Relaxed structures: Pnma TiSi(001) on P63/mmc Dy(0001)

2 cells of TiSi(001) on 4 of Dy(0001), with [010] along [11-20]; the film is strained by −0.2% and −3.5% in the plane and +0.8% along its normal. The learned potential PET-MAD placed the film on the substrate, for up to three pairs of terminations. DFT then relaxed up to 6 Å on each side of the interface, with the rest of the substrate held and the rest of the film rigid, and the same atoms of each slab alone.

The interface (20 Dy, 20 Si and 20 Ti atoms), relaxed in r2SCAN+rVV10:
60
Lattice="7.2398 0 0 -3.6199 6.2698 0 0 0 38.4" pbc="T T F"
Dy 1.81 1.032 6.851
Dy 5.43 1.032 6.851
Dy 0 4.167 6.851
Dy 3.62 4.167 6.851
Dy 0.001 2.087 9.594
Dy 3.62 2.087 9.594
Dy -1.809 5.222 9.594
Dy 1.811 5.222 9.594
Dy 1.81 1.045 12.454
Dy 5.43 1.045 12.454
Dy 0 4.18 12.454
Dy 3.62 4.18 12.454
Dy -1.807 5.295 15.152
Dy 1.812 5.295 15.152
Dy 0 2.115 15.38
Dy 3.62 2.115 15.38
Dy 0.007 4.466 17.894
Dy 3.627 4.466 17.894
Dy 1.814 1.238 18.521
Dy 5.433 1.238 18.521
Si -1.802 4.888 20.139
Si 1.818 4.888 20.139
Ti 0.007 3.075 20.5
Ti 3.627 3.075 20.5
Si 1.817 1.558 21.414
Si 5.437 1.558 21.414
Ti 0.009 6.059 21.531
Ti 3.629 6.059 21.531
Ti -1.805 3.946 22.772
Ti 1.815 3.946 22.772
Si 0.006 2.138 22.904
Si 3.626 2.138 22.904
Ti 1.816 0.782 24.05
Ti 5.436 0.782 24.05
Si 0.006 5.275 23.964
Si 3.626 5.275 23.964
Ti 0.007 2.938 25.333
Ti 3.627 2.938 25.333
Si -1.803 4.708 25.408
Si 1.817 4.708 25.408
Si 1.816 1.572 26.486
Si 5.435 1.572 26.486
Ti 0.002 6.079 26.557
Ti 3.621 6.079 26.557
Ti -1.806 3.904 27.849
Ti 1.814 3.904 27.849
Si 0.005 2.143 27.894
Si 3.624 2.143 27.894
Ti 1.816 0.765 29.033
Ti 5.436 0.765 29.033
Si 0.004 5.263 28.997
Si 3.624 5.263 28.997
Ti 0.004 2.923 30.312
Ti 3.624 2.923 30.312
Si -1.808 4.686 30.552
Si 1.812 4.686 30.552
Ti 0.002 6.259 31.412
Ti 3.622 6.259 31.412
Si 1.813 1.658 31.512
Si 5.433 1.658 31.512

The strained slab of Pnma TiSi(001) alone (20 Si and 20 Ti atoms), relaxed in r2SCAN+rVV10:
40
Lattice="7.2398 0 0 -3.6199 6.2698 0 0 0 25.6" pbc="T T F"
Si -1.798 4.804 7.174
Si 1.822 4.804 7.174
Ti 0.012 3.136 7.281
Ti 3.631 3.136 7.281
Si 1.821 1.582 8.151
Si 5.441 1.582 8.151
Ti 0.012 6.039 8.427
Ti 3.632 6.039 8.427
Si 0.009 2.137 9.706
Si 3.628 2.137 9.706
Ti -1.803 3.917 9.683
Ti 1.817 3.917 9.683
Si 0.008 5.281 10.842
Si 3.628 5.281 10.842
Ti 1.817 0.788 10.863
Ti 5.436 0.788 10.863
Ti 0.01 2.932 12.168
Ti 3.63 2.932 12.168
Si -1.8 4.71 12.26
Si 1.819 4.71 12.26
Si 1.818 1.574 13.337
Si 5.438 1.574 13.337
Ti 0.004 6.081 13.409
Ti 3.624 6.081 13.409
Si 0.007 2.144 14.745
Si 3.627 2.144 14.745
Ti -1.803 3.906 14.7
Ti 1.817 3.906 14.7
Si 0.007 5.264 15.849
Si 3.627 5.264 15.849
Ti 1.819 0.767 15.885
Ti 5.439 0.767 15.885
Ti 0.007 2.925 17.164
Ti 3.627 2.925 17.164
Si -1.805 4.688 17.404
Si 1.815 4.688 17.404
Ti -3.615 6.261 18.264
Ti 0.005 6.261 18.264
Si 1.816 1.66 18.363
Si 5.436 1.66 18.363
